Relaxed surfaces of LiRh7O12 (R3)

Miller indices refer to the conventional cell with roughly a = 5.1 Å, c = 27.6 Å. A slab's termination, or an adsorbate's site, needn't be the most stable one. Unless it was free, the lattice is the bulk crystal's, which may come from another functional.

A (0001) slab (2 Li, 24 O and 14 Rh atoms), relaxed in RPBE with the first 31 atoms held:
40
Lattice="5.1957 0 0 -2.5978 4.4996 0 0 0 32.2894" pbc="T T F"
Li 0 3 6.194
O 3.484 0.154 6.629
O 0.989 1.405 6.629
O 3.32 2.94 6.629
Rh 0 0 7.531
Rh 2.598 1.5 7.742
O -0.759 1.39 8.926
O 1.774 3.148 8.926
O -1.015 4.462 8.926
Rh 0 3 9.901
Rh 0 0 10.285
O 0.83 1.611 11.265
O -1.618 2.975 11.265
O 0.788 4.413 11.265
Rh 2.598 1.5 12.371
Rh 0 3 12.592
O 1.799 0.072 13.55
O 4.234 1.522 13.55
O 1.761 2.906 13.55
Rh 0 0 14.521
Li 2.598 1.5 15.268
O 0.742 1.34 15.953
O -1.808 3.187 15.953
O 1.066 4.472 15.953
Rh 0 3 16.846
Rh 0 0 17.286
O -0.824 1.648 18.274
O 1.583 2.962 18.274
O -0.759 4.389 18.274
Rh 2.598 1.5 19.249
Rh 0 3 19.633
O 3.414 0.116 20.636
O 0.991 1.485 20.636
O 3.388 2.899 20.636
Rh 0 0 21.729
Rh 2.598 1.5 21.967
O 1.61 0.076 22.992
O 4.325 1.357 22.992
O 1.858 3.067 22.992
Rh 0 3 23.541

A (0001) slab (2 Li, 24 O and 14 Rh atoms), relaxed in RPBE with the first 31 atoms held:
40
Lattice="5.1957 0 0 -2.5978 4.4996 0 0 0 32.2894" pbc="T T F"
Rh 0 3 6.261
O 1.613 0.077 6.812
O 4.323 1.359 6.812
O 1.858 3.064 6.812
Rh 2.598 1.5 7.841
Rh 0 0 8.072
O 3.428 0.111 9.176
O 0.98 1.475 9.176
O 3.385 2.913 9.176
Rh 0 3 10.157
Rh 2.598 1.5 10.541
O -0.824 1.648 11.515
O 1.583 2.962 11.515
O -0.759 4.389 11.515
Rh 0 0 12.503
Rh 0 3 12.944
O 0.742 1.34 13.836
O -1.808 3.187 13.836
O 1.066 4.472 13.836
Li 2.598 1.5 14.521
Rh 0 0 15.268
O 1.799 0.072 16.24
O 4.234 1.522 16.24
O 1.761 2.906 16.24
Rh 0 3 17.197
Rh 2.598 1.5 17.418
O 0.83 1.611 18.524
O -1.618 2.975 18.524
O 0.788 4.413 18.524
Rh 0 0 19.505
Rh 0 3 19.889
O -0.791 1.414 20.849
O 1.769 3.108 20.849
O -0.978 4.477 20.849
Rh 2.598 1.5 22.031
Rh 0 0 22.229
O 3.488 0.151 23.138
O 0.984 1.403 23.138
O 3.321 2.946 23.138
Li 0 3 23.572

A (0001) slab with OH added as an adsorbate (1 H, 2 Li, 25 O and 14 Rh atoms), relaxed in RPBE with the first 31 atoms held:
42
Lattice="5.1957 0 0 -2.5978 4.4996 0 0 0 32.2894" pbc="T T F"
Li 0 3 6.194
O 3.484 0.154 6.629
O 0.989 1.405 6.629
O 3.32 2.94 6.629
Rh 0 0 7.531
Rh 2.598 1.5 7.742
O -0.759 1.39 8.926
O 1.774 3.148 8.926
O -1.015 4.462 8.926
Rh 0 3 9.901
Rh 0 0 10.285
O 0.83 1.611 11.265
O -1.618 2.975 11.265
O 0.788 4.413 11.265
Rh 2.598 1.5 12.371
Rh 0 3 12.592
O 1.799 0.072 13.55
O 4.234 1.522 13.55
O 1.761 2.906 13.55
Rh 0 0 14.521
Li 2.598 1.5 15.268
O 0.742 1.34 15.953
O -1.808 3.187 15.953
O 1.066 4.472 15.953
Rh 0 3 16.846
Rh 0 0 17.286
O -0.824 1.648 18.274
O 1.583 2.962 18.274
O -0.759 4.389 18.274
Rh 2.598 1.5 19.249
Rh 0 3 19.633
O 3.422 0.116 20.625
O 0.987 1.473 20.626
O 3.382 2.904 20.631
Rh 5.186 0.005 21.735
Rh 2.592 1.5 21.962
O 4.336 1.421 22.946
O 1.737 3.052 22.882
O 1.581 0.128 22.994
Rh -0.038 3.015 23.727
H -1.122 4.345 25.432
O -0.57 3.538 25.475

A (0001) slab with O2H added as an adsorbate (1 H, 2 Li, 26 O and 14 Rh atoms), relaxed in RPBE with the first 31 atoms held:
43
Lattice="5.1957 0 0 -2.5978 4.4996 0 0 0 32.2894" pbc="T T F"
Li 0 3 6.194
O 3.484 0.154 6.629
O 0.989 1.405 6.629
O 3.32 2.94 6.629
Rh 0 0 7.531
Rh 2.598 1.5 7.742
O -0.759 1.39 8.926
O 1.774 3.148 8.926
O -1.015 4.462 8.926
Rh 0 3 9.901
Rh 0 0 10.285
O 0.83 1.611 11.265
O -1.618 2.975 11.265
O 0.788 4.413 11.265
Rh 2.598 1.5 12.371
Rh 0 3 12.592
O 1.799 0.072 13.55
O 4.234 1.522 13.55
O 1.761 2.906 13.55
Rh 0 0 14.521
Li 2.598 1.5 15.268
O 0.742 1.34 15.953
O -1.808 3.187 15.953
O 1.066 4.472 15.953
Rh 0 3 16.846
Rh 0 0 17.286
O -0.824 1.648 18.274
O 1.583 2.962 18.274
O -0.759 4.389 18.274
Rh 2.598 1.5 19.249
Rh 0 3 19.633
O 3.429 0.114 20.626
O 0.987 1.478 20.621
O 3.385 2.904 20.633
Rh 2.596 4.496 21.739
Rh 2.593 1.486 21.956
O 1.644 0.028 22.925
O 1.762 3.049 22.909
O 4.286 1.311 22.981
Rh -0.04 2.986 23.734
O -0.775 2.488 25.417
O -0.368 3.52 26.359
H -1.169 4.087 26.377

A (0001) slab with O2H added as an adsorbate (1 H, 2 Li, 26 O and 14 Rh atoms), relaxed in RPBE with the first 31 atoms held:
43
Lattice="5.1957 0 0 -2.5978 4.4996 0 0 0 32.2894" pbc="T T F"
Li 0 3 6.194
O 3.484 0.154 6.629
O 0.989 1.405 6.629
O 3.32 2.94 6.629
Rh 0 0 7.531
Rh 2.598 1.5 7.742
O -0.759 1.39 8.926
O 1.774 3.148 8.926
O -1.015 4.462 8.926
Rh 0 3 9.901
Rh 0 0 10.285
O 0.83 1.611 11.265
O -1.618 2.975 11.265
O 0.788 4.413 11.265
Rh 2.598 1.5 12.371
Rh 0 3 12.592
O 1.799 0.072 13.55
O 4.234 1.522 13.55
O 1.761 2.906 13.55
Rh 0 0 14.521
Li 2.598 1.5 15.268
O 0.742 1.34 15.953
O -1.808 3.187 15.953
O 1.066 4.472 15.953
Rh 0 3 16.846
Rh 0 0 17.286
O -0.824 1.648 18.274
O 1.583 2.962 18.274
O -0.759 4.389 18.274
Rh 2.598 1.5 19.249
Rh 0 3 19.633
O 3.422 0.113 20.624
O 0.984 1.472 20.623
O 3.385 2.907 20.626
Rh 5.192 0.002 21.734
Rh 2.591 1.498 21.956
O 4.34 1.421 22.938
O 1.763 3.048 22.897
O 1.583 0.121 22.973
Rh -0.019 3.008 23.745
O -0.321 3.504 25.534
O 1.566 0.227 25.942
H -1.913 4.356 26.159
